Relaxed surfaces of Li4Ni3Fe3Sn2O16 (Cm)

Miller indices refer to the conventional cell with roughly a = 10.3 Å, b = 5.9 Å, c = 9.7 Å, beta = 90.7°. A slab's termination, or an adsorbate's site, needn't be the most stable one. Unless it was free, the lattice is the bulk crystal's, which may come from another functional.

A (010) slab with H2O added as an adsorbate (Fe9H2Li12Ni9O49Sn6, net moment 32 μB), relaxed in r2SCAN+U with the first 22 atoms held:
87
Lattice="9.5551 0 0 0.0771 10.2675 0 0 0 22.959" pbc="T T F"
Fe 7.966 0.557 6.032
O 3.729 1.096 6.048
O 8.729 9.188 6.028
Ni 2.93 9.736 5.989
O 6.258 7.896 6.13
O 1.428 2.346 6.171
O 8.299 2.031 7.055
O 6.594 0.004 7.192
Li 4.799 0.055 7.325
Fe 2.697 1.826 7.323
O 3.739 8.648 7.282
O 1.727 0.086 7.418
Ni 7.47 8.542 7.353
Sn 0.218 3.321 7.519
O 3.618 3.361 7.466
O 1.352 4.936 7.52
O 8.44 6.996 7.492
Sn 4.989 7.053 7.473
Li 0.418 9.148 7.481
Li 5.509 3.694 7.612
O 6.191 5.402 7.561
Li 0.743 6.604 7.647
O 3.796 0.926 8.671
O 1.595 2.499 8.732
Fe 7.493 6.022 8.729
O 6.374 7.884 8.708
O 8.559 9.52 8.686
Fe 7.406 0.941 8.788
Ni 2.686 4.292 8.777
O 3.78 6.127 8.772
O 1.397 7.864 8.822
Ni 2.692 9.482 8.802
O 6.288 2.631 8.949
O 8.545 4.228 8.892
O 6.17 0.307 10.206
Li 0.922 1.601 10.217
O 8.45 1.846 10.224
Sn 4.734 1.854 10.215
Ni 7.435 3.438 10.221
O 3.826 3.661 10.222
O 1.825 5.112 10.219
O 6.624 5.123 10.212
Li 9.584 5.096 10.247
Li 4.794 5.27 10.237
O 8.563 6.746 10.191
Fe 2.655 6.95 10.222
Sn 9.577 8.565 10.211
O 3.653 8.698 10.209
O 1.502 10.107 10.181
Li 5.696 8.786 10.255
O 6.27 2.632 11.484
Fe 7.391 0.933 11.637
O 8.524 4.225 11.583
O 1.414 7.883 11.598
Ni 2.697 9.473 11.614
O 3.781 0.879 11.74
O 1.571 2.488 11.709
Ni 2.677 4.273 11.665
O 3.775 6.143 11.657
O 8.556 9.536 11.723
O 6.403 7.84 11.786
Fe 7.498 5.984 11.858
Li 0.805 6.624 12.841
Sn 0.212 3.297 12.943
Li 5.481 3.663 12.882
O 1.341 4.917 12.926
O 1.719 0.061 12.961
O 3.592 3.312 12.963
O 6.099 5.371 13.008
Sn 4.975 7.037 13.023
O 8.535 7.082 13.009
Li 0.365 9.153 12.959
Fe 2.695 1.76 13.093
Ni 7.48 8.562 13.109
O 6.532 0.023 13.195
O 3.724 8.622 13.212
Li 4.812 10.246 13.151
O 8.24 2.071 13.423
O 3.693 1.046 14.345
O 1.397 2.283 14.287
O 6.281 7.932 14.332
Fe 7.777 0.628 14.434
O 8.716 9.34 14.465
Ni 2.789 9.65 14.519
H 1.329 1.023 15.361
H 0.62 9.936 15.562
O 1.382 0.113 15.8

A (010) slab with NH3 added as an adsorbate (Fe9H3Li12NNi9O48Sn6, net moment 32 μB), relaxed in r2SCAN+U with the first 22 atoms held:
88
Lattice="9.5551 0 0 0.0771 10.2675 0 0 0 22.959" pbc="T T F"
Fe 7.966 0.557 6.032
O 3.729 1.096 6.048
O 8.729 9.188 6.028
Ni 2.93 9.736 5.989
O 6.258 7.896 6.13
O 1.428 2.346 6.171
O 8.299 2.031 7.055
O 6.594 0.004 7.192
Li 4.799 0.055 7.325
Fe 2.697 1.826 7.323
O 3.739 8.648 7.282
O 1.727 0.086 7.418
Ni 7.47 8.542 7.353
Sn 0.218 3.321 7.519
O 3.618 3.361 7.466
O 1.352 4.936 7.52
O 8.44 6.996 7.492
Sn 4.989 7.053 7.473
Li 0.418 9.148 7.481
Li 5.509 3.694 7.612
O 6.191 5.402 7.561
Li 0.743 6.604 7.647
O 3.796 0.925 8.674
O 1.595 2.499 8.732
Fe 7.493 6.021 8.727
O 6.375 7.884 8.709
O 8.56 9.524 8.687
Fe 7.403 0.94 8.791
Ni 2.686 4.291 8.78
O 3.776 6.129 8.769
O 1.397 7.875 8.815
Ni 2.695 9.487 8.808
O 8.542 4.225 8.888
O 6.287 2.628 8.954
O 6.171 0.306 10.215
Li 0.927 1.603 10.221
O 8.451 1.842 10.226
Sn 4.73 1.852 10.226
Ni 7.436 3.434 10.22
O 3.829 3.663 10.218
O 1.825 5.112 10.226
O 6.621 5.118 10.208
Li 9.582 5.093 10.23
Li 4.791 5.27 10.229
O 8.562 6.745 10.19
Fe 2.653 6.958 10.214
Sn 9.576 8.569 10.206
O 3.655 8.703 10.214
O 1.51 10.11 10.203
Li 5.691 8.789 10.254
O 6.276 2.632 11.488
Fe 7.387 0.932 11.644
O 8.528 4.23 11.579
O 3.77 6.144 11.645
O 1.403 7.875 11.585
Ni 2.702 9.48 11.634
O 1.587 2.504 11.704
Ni 2.687 4.286 11.674
O 8.557 9.527 11.733
O 3.792 0.899 11.759
Fe 7.478 5.978 11.849
O 6.4 7.844 11.776
Li 0.747 6.594 12.72
Sn 0.225 3.313 12.932
Li 5.478 3.665 12.879
Li 0.397 9.159 12.935
O 1.715 0.079 12.988
O 3.598 3.327 12.979
O 1.35 4.936 12.952
O 6.079 5.377 13
Sn 4.964 7.055 13.001
O 8.516 7.052 13.019
Fe 2.684 1.78 13.114
Ni 7.482 8.544 13.114
O 6.568 0.018 13.232
O 3.733 8.645 13.183
Li 4.83 10.259 13.163
O 8.265 2.065 13.398
O 1.406 2.306 14.273
O 6.273 7.918 14.333
Fe 7.9 0.599 14.406
O 3.684 1.027 14.37
O 8.728 9.251 14.454
Ni 2.781 9.683 14.563
H 1.825 7.366 15.292
H 0.63 8.508 15.304
N 1.621 8.329 15.543
H 1.696 8.38 16.554
